Relaxed surfaces of Ga7Se10 (C2)

Miller indices refer to the conventional cell with roughly a = 16.4 Å, b = 5.5 Å, c = 19.3 Å, beta = 98.2°. A slab's termination, or an adsorbate's site, needn't be the most stable one. Unless it was free, the lattice is the bulk crystal's, which may come from another functional.

A (001) slab (14 Ga and 20 Se atoms), relaxed in r2SCAN+rVV10:
34
Lattice="5.5866 0 0 -2.7933 8.047 0 0 0 32.6191" pbc="T T F"
Se -0.093 5.307 8.088
Se 5.433 0.418 8.182
Se 2.757 2.819 8.176
Ga -1.893 6.544 8.776
Ga 1.435 1.517 9.577
Ga -1.261 3.842 9.571
Se 2.868 5.445 10.856
Se 0.126 8.042 10.904
Se 0.191 2.867 11.222
Ga -1.38 6.776 12.328
Ga 4.194 1.458 12.383
Se 2.722 2.723 13.699
Se 0.09 0.131 13.79
Se 0.13 5.583 13.831
Ga 4.149 4.077 14.951
Ga 1.303 7.117 15.414
Se 0.066 2.591 16.159
Se 2.859 5.456 16.46
Ga 4.096 0.93 17.206
Ga 1.356 3.97 17.668
Se 2.923 2.464 18.788
Se -2.703 7.916 18.829
Se -0.071 5.324 18.92
Ga 1.401 6.589 20.236
Ga 1.413 1.271 20.291
Se 2.985 5.18 21.397
Se 2.919 0.005 21.715
Se 0.075 2.602 21.763
Ga 1.532 4.205 23.048
Ga -1.358 6.53 23.042
Ga 0.9 1.503 23.843
Se -0.036 5.228 24.443
Se 2.64 7.629 24.437
Se 2.7 2.74 24.531

A (001) slab with CO added as an adsorbate (1 C, 28 Ga, 1 O and 40 Se atoms), relaxed in r2SCAN+rVV10 with the first 34 atoms held:
70
Lattice="2.7933 8.047 0 -11.1732 0 0 0 0 32.6191" pbc="T T F"
Se -5.68 5.307 6.838
Se -0.093 5.307 6.838
Se -5.74 0.418 6.932
Se -0.154 0.418 6.932
Se -8.416 2.819 6.926
Se -2.83 2.819 6.926
Ga -7.48 6.544 7.526
Ga -1.893 6.544 7.526
Ga -9.738 1.517 8.327
Ga -4.151 1.517 8.327
Ga -6.848 3.842 8.321
Ga -1.261 3.842 8.321
Se -8.305 5.445 9.606
Se -2.718 5.445 9.606
Se -5.461 8.042 9.654
Se 0.126 8.042 9.654
Se -5.395 2.867 9.972
Se 0.191 2.867 9.972
Ga -6.979 1.458 11.133
Ga -1.392 1.458 11.133
Ga -6.967 6.776 11.078
Ga -1.38 6.776 11.078
Se -8.451 2.723 12.449
Se -2.864 2.723 12.449
Se -11.083 0.131 12.54
Se -5.497 0.131 12.54
Se -5.457 5.583 12.581
Se 0.13 5.583 12.581
Ga -7.024 4.077 13.701
Ga -1.437 4.077 13.701
Ga -4.284 7.117 14.164
Ga 1.303 7.117 14.164
Se -5.521 2.591 14.909
Se 0.066 2.591 14.909
Se -8.312 5.456 15.207
Se -2.728 5.456 15.213
Ga -7.071 0.928 15.954
Ga -1.499 0.933 15.96
Ga -4.228 3.966 16.419
Ga 1.36 3.969 16.412
Se -8.242 2.464 17.53
Se -2.676 2.462 17.554
Se -8.282 7.904 17.558
Se -2.696 7.939 17.593
Se -5.654 5.322 17.669
Se -0.066 5.323 17.663
Ga -9.748 1.252 19.013
Ga -4.176 6.588 18.974
Ga 1.401 6.596 18.975
Ga -4.187 1.286 19.094
Se -8.187 5.153 20.117
Se -2.569 5.197 20.114
Se 0.048 2.595 20.443
Se -2.636 0.019 20.464
Se -5.46 8.042 20.458
Se -5.517 2.618 20.587
Ga -9.671 4.188 21.742
Ga -3.966 4.186 21.779
Ga -6.937 6.494 21.757
Ga -1.319 6.551 21.766
Ga -10.397 1.475 22.518
Ga -4.783 1.596 22.777
Se -2.751 2.696 23.182
Se -0.036 5.205 23.158
Se -5.524 5.284 23.169
Se -8.543 7.559 23.157
Se -2.904 7.583 23.175
Se -8.591 2.685 23.253
C -5.804 2.592 24.407
O -5.987 2.786 25.505

A (001) slab with CO added as an adsorbate (1 C, 28 Ga, 1 O and 40 Se atoms), relaxed in r2SCAN+rVV10 with the first 34 atoms held:
70
Lattice="2.7933 8.047 0 -11.1732 0 0 0 0 32.6191" pbc="T T F"
Se -5.68 5.307 6.838
Se -0.093 5.307 6.838
Se -5.74 0.418 6.932
Se -0.154 0.418 6.932
Se -8.416 2.819 6.926
Se -2.83 2.819 6.926
Ga -7.48 6.544 7.526
Ga -1.893 6.544 7.526
Ga -9.738 1.517 8.327
Ga -4.151 1.517 8.327
Ga -6.848 3.842 8.321
Ga -1.261 3.842 8.321
Se -8.305 5.445 9.606
Se -2.718 5.445 9.606
Se -5.461 8.042 9.654
Se 0.126 8.042 9.654
Se -5.395 2.867 9.972
Se 0.191 2.867 9.972
Ga -6.979 1.458 11.133
Ga -1.392 1.458 11.133
Ga -6.967 6.776 11.078
Ga -1.38 6.776 11.078
Se -8.451 2.723 12.449
Se -2.864 2.723 12.449
Se -11.083 0.131 12.54
Se -5.497 0.131 12.54
Se -5.457 5.583 12.581
Se 0.13 5.583 12.581
Ga -7.024 4.077 13.701
Ga -1.437 4.077 13.701
Ga -4.284 7.117 14.164
Ga 1.303 7.117 14.164
Se -5.521 2.591 14.909
Se 0.066 2.591 14.909
Se -8.31 5.458 15.204
Se -2.723 5.459 15.203
Ga -7.079 0.926 15.963
Ga -1.493 0.927 15.963
Ga -4.239 3.987 16.407
Ga 1.347 3.987 16.408
Se -8.258 2.484 17.538
Se -2.669 2.485 17.537
Se -5.648 5.402 17.614
Se -0.063 5.4 17.616
Se -8.274 7.9 17.577
Se -2.684 7.9 17.575
Ga -9.804 1.313 19.016
Ga -4.213 1.312 19.014
Ga -4.14 6.552 18.994
Ga 1.442 6.553 18.998
Se -5.616 2.765 20.269
Se -0.032 2.763 20.278
Se -8.247 5.177 20.274
Se -2.654 5.187 20.278
Se -5.541 7.991 20.416
Se 0.05 7.998 20.421
Ga -9.719 3.983 21.892
Ga -4.122 3.975 21.886
Ga -6.801 1.403 21.977
Ga -1.206 1.408 22
Ga -7.032 6.53 21.966
Ga -1.448 6.55 21.972
Se -8.343 2.623 23.243
Se -2.753 2.63 23.254
Se -5.527 5.285 23.251
Se 0.051 5.296 23.255
Se -8.331 7.959 23.286
Se -2.756 7.977 23.288
C 0.254 2.41 25.671
O -10.322 2.205 26.604
